Relaxed surfaces of AlCuO2 (Pna21)

Miller indices refer to the conventional cell with roughly a = 5.3 Å, b = 6.3 Å, c = 5.2 Å. A slab's termination, or an adsorbate's site, needn't be the most stable one. Unless it was free, the lattice is the bulk crystal's, which may come from another functional.

A (110) slab (12 Al, 12 Cu and 24 O atoms), relaxed in r2SCAN with the first 18 atoms held:
48
Lattice="5.2725 0 0 0 8.2456 0 0 0 25.8383" pbc="T T F"
Cu 2.762 3.978 10.686
Cu 0.126 0.203 11.111
O 2.143 0.404 11.186
Al 2.563 6.938 11.424
O 4.299 6.905 11.713
O 1.663 3.082 12.08
Al 5.2 3.373 12.105
Al 2.563 1.605 12.414
O 4.299 1.896 12.438
O 1.663 6.319 12.805
Al 5.2 6.285 13.095
O 4.779 4.574 13.332
Cu 2.762 4.775 13.407
Cu 0.126 1 13.832
O 2.143 1.034 14.044
O 4.779 7.25 14.516
Cu 2.762 7.284 14.727
Cu 0.126 3.509 15.152
O 1.752 5.456 7.204
Cu 5.11 5.64 7.587
O 4.094 3.772 7.68
O 3.953 7.184 7.669
Al 2.416 3.993 7.756
O 1.458 0.034 8.097
Al 2.337 6.799 8.214
O 1.353 2.908 8.492
Al 5.096 8.118 8.582
Al 4.959 2.987 8.992
O 4.456 1.33 9.297
Cu 2.451 1.524 9.339
O 2.283 6.059 9.886
Cu 0.048 6.031 10.059
O 4.78 3.973 10.466
O 2.16 3.746 15.187
Al 2.565 2.029 15.47
O 4.32 1.946 15.712
O 1.656 6.399 16.101
Al 5.196 6.683 16.172
Al 2.551 4.932 16.497
O 4.318 5.193 16.503
O 1.613 1.321 16.776
Al 5.174 1.316 17.19
Cu 2.864 8.222 17.225
O 4.712 7.866 17.348
Cu 0.004 4.001 17.867
O 1.888 4.316 17.991
Cu 3.155 3.115 18.473
O 4.761 2.275 18.588

A (110) slab (12 Al, 12 Cu and 24 O atoms), relaxed in r2SCAN:
48
Lattice="5.2725 0 0 0 8.2456 0 0 0 25.9539" pbc="T T F"
O 4.181 4.7 6.844
O 1.514 3.578 7.221
Al 2.607 4.9 7.41
O 4.604 1.761 7.741
Al 5.093 3.46 7.688
Cu 2.76 2.177 7.758
O 2.032 6.226 8.358
Cu 0.616 0.922 8.79
Cu 0.161 6.445 8.823
O 4.841 4.037 9.377
Cu 3.01 3.784 9.765
O 2.061 0.422 9.932
Al 2.518 6.97 9.918
O 4.227 6.796 10.257
O 1.712 3.016 10.876
Al 5.262 3.32 10.94
Al 2.583 1.505 11.224
O 4.296 1.883 11.275
O 1.62 6.255 11.274
Al 5.169 6.267 11.668
O 4.804 4.578 12.108
Cu 2.744 4.869 12.133
Cu 0.17 1.06 12.625
O 2.156 0.985 12.878
O 4.792 7.298 13.075
Cu 2.806 7.224 13.329
Cu 0.107 3.415 13.821
O 2.168 3.706 13.845
Al 2.533 2.017 14.286
O 4.257 2.029 14.68
O 1.66 6.401 14.678
Al 5.219 6.779 14.73
Al 2.625 4.963 15.014
O 4.348 5.267 15.078
O 1.591 1.488 15.697
Al 5.154 1.314 16.036
O 4.698 7.861 16.022
Cu 0.374 4.5 16.189
O 2.205 4.247 16.577
Cu 2.797 1.839 17.131
Cu 3.252 7.362 17.163
O 4.668 2.058 17.596
Cu 0.123 6.107 18.196
O 1.967 6.523 18.213
Al 2.456 4.824 18.265
Al 5.243 3.384 18.544
O 4.15 4.706 18.733
O 1.545 3.584 19.11

A (100) slab (8 Al, 8 Cu and 16 O atoms), relaxed in r2SCAN:
32
Lattice="5.2725 0 0 0 6.3821 0 0 0 22.8911" pbc="T T F"
Cu 4.784 2.253 7.019
O 4.658 4.035 6.977
O 4.298 0.466 7.065
Al 2.634 0.689 7.43
Cu 2.8 4.212 7.358
O 1.595 5.73 7.351
Al 5.181 5.472 7.741
O 2.132 2.169 8.095
O 4.891 5.493 9.527
Al 2.639 2.463 9.754
O 4.367 2.643 9.953
Cu 2.913 5.468 9.957
Cu 0.221 1.103 10.42
O 1.768 3.869 10.355
Al 0.017 4.034 10.483
O 2.217 0.993 10.681
O 4.853 4.184 12.21
Al 2.654 0.843 12.408
O 4.405 0.678 12.536
Cu 2.857 4.294 12.471
Cu 0.276 2.277 12.934
O 1.731 5.834 12.938
Al 0.002 5.654 13.137
O 2.254 2.302 13.364
O 4.769 5.36 14.796
Al 2.544 2.281 15.151
Cu 0.163 1.021 15.534
O 4.231 2.539 15.54
Al 5.271 3.88 15.461
O 1.661 3.657 15.826
O 2.022 0.844 15.914
Cu 2.148 5.444 15.872

A (210) slab (20 Al, 20 Cu and 40 O atoms), relaxed in r2SCAN with the first 30 atoms held:
80
Lattice="5.2725 0 0 0 13.7906 0 0 0 26.2158" pbc="T T F"
Cu 2.762 1.896 10.832
O 4.779 7.598 11.12
O 1.663 9.42 11.128
Cu 2.762 7.768 11.251
Al 5.2 9.303 11.395
Al 2.563 12.912 11.789
O 1.663 0.631 11.902
O 4.299 13.183 11.897
Al 5.2 0.902 12.011
Al 2.563 4.51 12.405
Cu 0.126 6.046 12.548
O 4.299 4.393 12.672
O 2.143 6.216 12.679
O 4.779 9.81 13.036
Cu 0.126 11.917 12.967
Cu 2.762 9.78 13.248
O 2.143 11.888 13.18
O 4.779 1.691 13.537
O 1.663 3.513 13.544
Cu 2.762 1.861 13.667
Al 5.2 3.396 13.811
Al 2.563 7.005 14.205
O 4.299 7.276 14.313
O 1.663 8.514 14.319
Al 5.2 8.785 14.427
Al 2.563 12.394 14.821
Cu 0.126 0.139 14.965
O 2.143 0.309 15.095
O 4.299 12.277 15.088
Cu 0.126 6.01 15.384
O 2.435 13.169 6.982
Cu 4.07 13.158 7.613
O 4.575 2.253 7.791
Cu 0.498 3.729 7.798
O 2.339 4.168 7.831
Al 2.9 2.532 7.935
Cu 0.573 9.292 8.124
O 4.621 7.95 8.215
O 1.829 10.609 8.337
Al 1.773 12.412 8.369
Cu 2.787 7.844 8.545
O 0.266 13.352 8.724
O 1.927 1.599 8.94
Al 0.221 1.317 9.023
Al 2.572 5.081 9.348
O 1.606 6.545 9.337
O 4.298 5.335 9.463
Al 5.15 6.884 9.505
Cu 4.777 11.982 9.792
Al 2.513 10.406 9.965
O 2.238 12.184 10.209
O 4.219 10.283 10.331
Cu 0.129 4.081 10.492
O 4.804 1.848 10.558
O 2.129 4.071 10.747
O 4.765 3.836 15.469
Cu 2.766 3.826 15.724
O 2.167 6.058 15.658
O 1.583 11.415 15.885
O 4.874 9.513 16.007
Al 5.149 11.291 16.251
Cu 2.141 9.715 16.424
Al 2.514 1.023 16.711
O 1.662 2.571 16.753
O 4.242 1.362 16.879
Al 5.208 2.825 16.868
Al 2.857 6.59 17.193
O 4.564 6.307 17.276
O 2.903 8.345 17.492
Cu 0.151 0.063 17.671
Al 4.409 9.285 17.846
O 4.465 11.088 17.878
O 1.985 13.747 18.001
Cu 3.209 12.405 18.092
Al 0.264 5.375 18.281
O 4.976 3.738 18.384
Cu 3.134 4.178 18.417
O 1.939 5.653 18.425
Cu 1.434 8.539 18.603
O 5.071 8.528 19.234

A (001) slab (16 Al, 16 Cu and 32 O atoms), relaxed in r2SCAN with the first 24 atoms held:
64
Lattice="5.221 0 0 0 12.7641 0 0 0 24.685" pbc="T T F"
Al 0.44 0.782 10.606
Al 3.05 2.409 10.606
Al 0.44 7.164 10.606
Al 3.05 8.791 10.606
Cu 0.274 4.233 10.806
Cu 2.885 5.34 10.806
Cu 0.274 10.615 10.806
Cu 2.885 11.722 10.806
O 0.237 0.572 12.343
O 2.847 2.619 12.343
O 0.237 6.954 12.343
O 2.847 9.001 12.343
O 0.46 4.125 12.822
O 3.07 5.448 12.822
O 0.46 10.508 12.822
O 3.07 11.83 12.822
Al 2.171 3.973 13.243
Al 4.781 5.6 13.243
Al 2.171 10.355 13.243
Al 4.781 11.982 13.243
Cu 2.336 1.042 13.442
Cu 4.947 2.149 13.442
Cu 2.336 7.424 13.442
Cu 4.947 8.531 13.442
O 2.58 2.607 6.956
O 5.191 6.966 6.956
Cu 2.707 0.881 7.234
Cu 4.372 2.943 7.167
Cu 1.762 6.63 7.167
Cu 0.096 8.692 7.234
O 0.192 10.478 7.548
O 2.803 11.859 7.548
O 0.394 4.213 7.634
O 3.004 5.36 7.634
Al 2.057 3.915 7.991
Al 4.668 5.658 7.991
Al 4.082 11.12 8.448
Al 1.471 11.217 8.448
O 2.734 10.267 9.454
O 0.123 12.07 9.454
O 2.266 3.719 9.762
O 4.876 5.854 9.762
O 4.738 2.192 10.236
O 2.128 7.381 10.236
O 2.185 0.845 10.331
O 4.796 8.728 10.331
O 2.197 9.686 14.821
O 4.808 12.651 14.821
O 2.544 3.828 15
O 5.155 5.745 15
O 2.04 1.065 15.487
Al 3.242 2.258 15.477
Al 0.632 7.315 15.477
O 4.65 8.508 15.487
Cu 0.09 3.925 15.653
Cu 2.7 5.648 15.653
Al 0.454 0.632 16.111
Al 3.064 8.941 16.111
O 4.77 2.233 16.306
O 2.159 7.34 16.306
O 3.125 9.887 17.568
Cu 1.819 11.17 17.591
Cu 4.429 11.167 17.591
O 0.515 12.45 17.568

A (010) slab (32 Al, 32 Cu and 64 O atoms), relaxed in r2SCAN with the first 48 atoms held:
128
Lattice="10.442 0 0 0 10.545 0 0 0 27.1136" pbc="T T F"
Cu 4.947 2.51 11.837
Cu 10.168 2.51 11.837
Cu 4.947 7.783 11.837
Cu 10.168 7.783 11.837
O 4.761 0.493 11.945
O 9.982 0.493 11.945
O 4.761 5.766 11.945
O 9.982 5.766 11.945
Al 3.05 0.073 12.098
Al 8.271 0.073 12.098
Al 3.05 5.345 12.098
Al 8.271 5.345 12.098
O 2.847 3.609 12.307
O 8.068 3.609 12.307
O 2.847 8.882 12.307
O 8.068 8.882 12.307
O 2.374 0.973 13.452
O 7.595 0.973 13.452
O 2.374 6.246 13.452
O 7.595 6.246 13.452
Al 2.171 2.709 13.662
Al 7.392 2.709 13.662
Al 2.171 7.982 13.662
Al 7.392 7.982 13.662
O 0.46 3.129 13.814
O 5.681 3.129 13.814
O 0.46 8.402 13.814
O 5.681 8.402 13.814
Cu 0.274 5.146 13.922
Cu 5.495 5.146 13.922
Cu 0.274 10.419 13.922
Cu 5.495 10.419 13.922
Cu 2.885 5.146 15.028
Cu 8.106 5.146 15.028
Cu 2.885 10.419 15.028
Cu 8.106 10.419 15.028
O 3.07 3.129 15.136
O 8.291 3.129 15.136
O 3.07 8.402 15.136
O 8.291 8.402 15.136
Al 4.781 2.709 15.289
Al 10.002 2.709 15.289
Al 4.781 7.982 15.289
Al 10.002 7.982 15.289
O 4.984 0.973 15.498
O 10.205 0.973 15.498
O 4.984 6.246 15.498
O 10.205 6.246 15.498
O 7.323 5.906 6.622
Cu 0.66 4.6 6.718
Cu 6.084 9.729 6.685
O 7.34 0.532 6.796
Cu 6.263 4.438 6.85
Cu 8.656 4.668 6.838
O 2.055 5.804 6.825
O 9.883 3.349 7.111
O 5.441 8.129 7.272
O 5.53 2.886 7.373
O 0.31 8.35 7.435
Cu 2.665 4.381 7.844
Al 6.733 7.012 7.796
Al 1.489 7.085 7.83
Cu 8.082 9.703 7.833
Cu 0.177 10.173 7.779
Al 6.747 1.701 7.917
O 8.034 7.937 8.635
O 2.843 7.952 8.587
Al 9.728 2.676 8.733
O 2.913 2.831 8.751
Al 4.576 7.927 8.792
O 7.983 2.501 8.851
Al 4.623 2.701 8.886
Al 9.767 7.953 8.899
O 10.401 1.051 8.954
O 0.204 6.423 9.039
O 5.45 6.381 9.014
O 5.384 1.089 9.053
Cu 2.491 9.618 9.363
O 10.401 3.648 10.098
O 5.116 8.945 10.135
O 5.311 3.671 10.211
O 10.283 8.969 10.245
Al 5.672 0.05 10.449
Al 0.335 0.127 10.417
Al 0.42 5.316 10.421
Al 5.702 5.355 10.45
O 2.089 0.383 10.637
Cu 2.458 2.903 10.569
O 7.347 0.413 10.692
Cu 7.619 2.587 10.733
O 2.117 5.73 10.679
O 7.387 5.77 10.667
Cu 2.278 7.652 10.935
Cu 7.536 7.722 10.864
O 0.227 8.87 16.647
O 5.192 3.673 16.724
O 10.247 3.795 16.687
O 5.419 8.822 16.681
Al 0.527 0.07 16.832
Al 0.548 5.425 16.843
Al 5.605 0.014 16.867
Al 5.734 5.355 16.851
Cu 2.141 2.515 17.028
O 2.261 5.326 17.048
O 7.462 5.343 16.994
O 7.356 0.311 17.126
O 2.231 0.475 17.095
Al 8.779 4.554 17.811
Cu 1.562 8.401 17.904
Cu 7.615 1.98 17.969
Cu 4.972 2.356 18.017
Cu 6.622 8.239 18.022
O 10.007 0.405 18.266
O 4.788 0.524 18.328
O 9.997 5.77 18.258
O 4.847 5.919 18.284
Al 8.516 10.118 18.252
Al 3.258 5.221 18.458
Cu 10.361 2.407 18.57
Cu 4.067 7.573 18.627
Al 3.114 0.093 18.713
Cu 9.132 7.309 18.717
O 8.534 3.236 18.877
O 2.944 8.921 19.004
O 8.062 8.724 19.121
Al 2.055 2.699 19.545
O 2.9 4.173 19.726
O 2.605 1.165 19.957
